Relaxed surfaces of Ca3AuSn3 (Imm2)

Miller indices refer to the conventional cell with roughly a = 4.2 Å, b = 4.7 Å, c = 20.0 Å. A slab's termination, or an adsorbate's site, needn't be the most stable one. Unless it was free, the lattice is the bulk crystal's, which may come from another functional.

A (110) slab (8 Au, 24 Ca and 24 Sn atoms), relaxed in r2SCAN with the first 22 atoms held:
56
Lattice="6.4239 0 0 0 19.7285 0 0 0 27.8575" pbc="T T F"
Sn 6.295 3.112 12.324
Ca 3.083 3.723 12.324
Ca 6.295 6.395 12.324
Sn 3.083 7.006 12.324
Sn 3.083 12.976 12.324
Ca 6.295 13.587 12.324
Ca 3.083 16.259 12.324
Sn 6.295 16.87 12.324
Sn 1.412 1.305 13.929
Au 4.624 8.544 13.929
Ca 1.412 9.788 13.929
Sn 4.624 11.169 13.929
Au 1.412 18.408 13.929
Ca 4.624 19.652 13.929
Sn 2.953 3.112 15.533
Ca 6.165 3.723 15.533
Ca 2.953 6.395 15.533
Sn 6.165 7.006 15.533
Sn 6.165 12.976 15.533
Ca 2.953 13.587 15.533
Ca 6.165 16.259 15.533
Sn 2.953 16.87 15.533
Sn 0.967 1.473 7.465
Ca 4.358 0.055 7.895
Au 1.532 18.672 8.038
Sn 3.18 16.779 8.93
Sn 2.71 2.98 9.118
Ca 5.89 3.826 9.111
Ca 3.041 13.564 9.081
Sn 6.125 12.86 9.155
Ca 6.376 16.181 9.204
Ca 2.397 6.389 9.277
Sn 5.427 7.185 9.441
Sn 1.441 11.182 10.594
Ca 4.621 10.06 10.746
Au 4.606 18.383 10.697
Sn 4.565 1.34 10.808
Ca 1.341 19.714 10.836
Au 1.125 8.54 10.884
Ca 4.695 9.849 17.021
Sn 1.471 11.204 17.049
Au 4.911 18.405 16.974
Ca 1.415 0.196 17.112
Au 1.43 8.518 17.16
Sn 4.596 1.318 17.263
Sn 0.609 17.049 18.416
Ca 3.639 16.253 18.581
Sn 6.335 2.996 18.703
Ca 6.084 6.317 18.653
Sn 3.327 12.844 18.739
Ca 0.146 13.69 18.747
Ca 2.995 3.7 18.777
Sn 2.856 6.915 18.928
Au 4.504 8.807 19.819
Ca 1.678 9.919 19.963
Sn 5.069 11.337 20.393
